Relaxed structures: C2/m MnPS3(001) on Cmcm KCuO2(110)

2 cells of MnPS3(001) on 2 of KCuO2(110), with [1-10] along [1-10]; the film is strained by +3.6% and +2.6% in the plane and −3.4% along its normal. The learned potential PET-MAD placed the film on the substrate, for up to three pairs of terminations. DFT then relaxed up to 6 Å on each side of the interface, with the rest of the substrate held and the rest of the film rigid, and the same atoms of each slab alone.

The interface (24 Cu, 24 K, 12 Mn, 48 O, 12 P and 36 S atoms), relaxed in r2SCAN+rVV10:
156
Lattice="0 6.1815 0 -10.8126 0 0 0 0 56" pbc="T T F"
K -6.756 0.856 7.383
K -1.35 0.856 7.383
O -10.794 5.05 8.272
O -5.388 5.05 8.272
O -8.122 5.05 8.277
O -2.715 5.05 8.277
Cu -9.458 3.853 8.518
Cu -6.755 3.885 8.522
Cu -4.052 3.853 8.518
Cu -1.349 3.885 8.522
O -8.094 2.685 8.81
O -5.417 2.684 8.805
O -2.688 2.685 8.81
O -0.011 2.684 8.805
K -9.461 0.643 9.829
K -4.054 0.643 9.829
K -6.757 2.689 11.395
K -1.351 2.689 11.395
O -10.787 0.595 12.251
O -8.135 0.595 12.251
O -5.381 0.595 12.251
O -2.729 0.595 12.251
Cu -9.461 5.602 12.687
Cu -4.055 5.602 12.687
Cu -6.758 5.657 12.667
Cu -1.352 5.657 12.667
O -8.084 4.483 13.103
O -5.432 4.483 13.103
O -2.678 4.483 13.103
O -0.025 4.483 13.103
K -9.461 2.365 13.888
K -4.055 2.365 13.888
K -6.758 4.209 15.498
K -1.352 4.209 15.498
O -10.787 2.091 16.284
O -8.135 2.091 16.284
O -5.381 2.091 16.284
O -2.729 2.091 16.284
Cu -9.461 0.916 16.72
Cu -4.055 0.916 16.72
Cu -6.758 0.972 16.699
Cu -1.352 0.972 16.699
O -8.084 5.979 17.135
O -5.432 5.979 17.135
O -2.678 5.979 17.135
O -0.025 5.979 17.135
K -9.461 3.862 17.921
K -4.055 3.862 17.921
K -6.758 5.705 19.53
K -1.352 5.705 19.53
O -10.787 3.588 20.316
O -8.135 3.588 20.316
O -5.381 3.588 20.316
O -2.729 3.588 20.316
Cu -6.758 2.468 20.731
Cu -1.352 2.468 20.731
Cu -9.461 2.413 20.752
Cu -4.055 2.413 20.752
O -8.084 1.294 21.167
O -5.432 1.294 21.167
O -2.678 1.294 21.167
O -0.025 1.294 21.167
K -9.461 5.358 21.953
K -4.055 5.358 21.953
K -6.758 1.02 23.563
K -1.352 1.02 23.563
O -10.787 5.084 24.349
O -8.135 5.084 24.349
O -5.381 5.084 24.349
O -2.729 5.084 24.349
Cu -9.461 3.909 24.784
Cu -4.055 3.909 24.784
Cu -6.758 3.965 24.764
Cu -1.352 3.965 24.764
O -8.084 2.8 25.204
O -5.431 2.801 25.204
O -2.679 2.799 25.199
O -0.024 2.799 25.199
K -9.458 0.706 26.063
K -4.057 0.707 26.058
K -1.348 2.738 27.637
K -6.758 2.75 27.661
O -10.796 0.7 28.617
O -8.128 0.707 28.642
O -5.388 0.702 28.633
O -2.723 0.693 28.599
Cu -9.462 5.687 28.936
Cu -6.759 5.725 28.949
Cu -4.056 5.681 28.928
Cu -1.353 5.715 28.912
O -8.096 4.531 29.215
O -5.423 4.529 29.221
O -2.689 4.518 29.171
O -0.015 4.523 29.178
K -4.03 2.523 30.041
K -9.478 2.536 30.058
S -6.615 0.592 32.878
S -10.301 0.701 32.896
S -2.929 0.705 32.892
S -1.207 3.668 32.862
S -8.34 3.8 32.922
S -4.886 3.803 32.932
P -1.209 1.699 33.386
P -6.615 4.798 33.38
Mn -8.412 1.7 34.499
Mn -4.821 1.691 34.501
Mn -10.226 4.781 34.488
Mn -3.005 4.792 34.488
P -1.206 1.695 35.573
P -6.613 4.791 35.571
S -10.302 2.685 36.069
S -2.93 2.686 36.057
S -6.616 2.812 36.076
S -8.338 5.78 36.058
S -4.894 5.78 36.07
S -1.209 5.894 36.067
S -8.394 1.64 39.285
S -4.744 1.718 39.285
S -1.231 1.718 39.292
S -2.988 4.731 39.285
S -10.151 4.809 39.285
S -6.637 4.808 39.292
P -2.99 2.723 39.787
P -8.396 5.814 39.787
Mn -10.194 2.726 40.847
Mn -6.594 2.718 40.847
Mn -4.787 5.816 40.847
Mn -1.188 5.809 40.847
P -2.985 2.72 41.907
P -8.391 5.811 41.907
S -10.15 0.635 42.402
S -6.637 0.635 42.409
S -2.987 0.713 42.409
S -4.744 3.726 42.402
S -1.23 3.726 42.409
S -8.393 3.804 42.409
S -10.177 2.659 45.562
S -6.527 2.737 45.562
S -3.013 2.737 45.57
S -4.77 5.75 45.562
S -8.42 5.827 45.57
S -1.121 5.828 45.562
P -10.179 0.652 46.064
P -4.772 3.742 46.064
Mn -2.97 0.646 47.124
Mn -6.57 0.654 47.124
Mn -8.377 3.737 47.124
Mn -1.164 3.745 47.124
P -10.174 0.649 48.184
P -4.768 3.74 48.184
S -8.419 1.654 48.687
S -4.77 1.732 48.687
S -1.12 1.655 48.679
S -6.527 4.745 48.679
S -3.013 4.745 48.687
S -10.176 4.823 48.687

The strained slab of C2/m MnPS3(001) alone (12 Mn, 12 P and 36 S atoms), relaxed in r2SCAN+rVV10:
60
Lattice="0 6.1815 0 -10.8126 0 0 0 0 28.8" pbc="T T F"
S -6.614 0.584 6.521
S -10.3 0.708 6.524
S -2.927 0.707 6.522
S -1.207 3.674 6.52
S -8.334 3.799 6.523
S -4.894 3.798 6.524
P -1.207 1.695 7.018
P -6.614 4.785 7.018
Mn -8.418 1.701 8.107
Mn -4.815 1.693 8.107
Mn -10.222 4.784 8.107
Mn -3.011 4.791 8.107
P -1.205 1.694 9.201
P -6.612 4.785 9.201
S -10.3 2.686 9.693
S -2.932 2.685 9.679
S -6.615 2.804 9.693
S -8.338 5.776 9.678
S -4.893 5.776 9.692
S -1.21 5.895 9.694
S -8.398 1.633 12.838
S -4.748 1.711 12.838
S -1.234 1.711 12.845
S -2.991 4.724 12.838
S -10.154 4.802 12.838
S -6.641 4.802 12.845
P -2.993 2.717 13.34
P -8.4 5.807 13.34
Mn -10.197 2.719 14.4
Mn -6.597 2.711 14.4
Mn -4.791 5.81 14.4
Mn -1.191 5.802 14.4
P -2.988 2.714 15.46
P -8.395 5.805 15.46
S -10.154 0.629 15.955
S -6.64 0.629 15.962
S -2.991 0.707 15.962
S -4.747 3.72 15.955
S -1.234 3.719 15.962
S -8.397 3.797 15.962
S -10.18 2.653 19.115
S -6.531 2.73 19.115
S -3.017 2.73 19.123
S -4.774 5.743 19.115
S -8.423 5.821 19.123
S -1.124 5.821 19.115
P -10.182 0.645 19.617
P -4.776 3.736 19.617
Mn -6.573 0.648 20.677
Mn -2.974 0.64 20.677
Mn -8.38 3.731 20.677
Mn -1.167 3.738 20.677
P -10.177 0.642 21.738
P -4.771 3.733 21.738
S -8.423 1.648 22.24
S -1.124 1.648 22.232
S -4.773 1.726 22.24
S -6.53 4.739 22.232
S -3.017 4.739 22.24
S -10.18 4.816 22.24
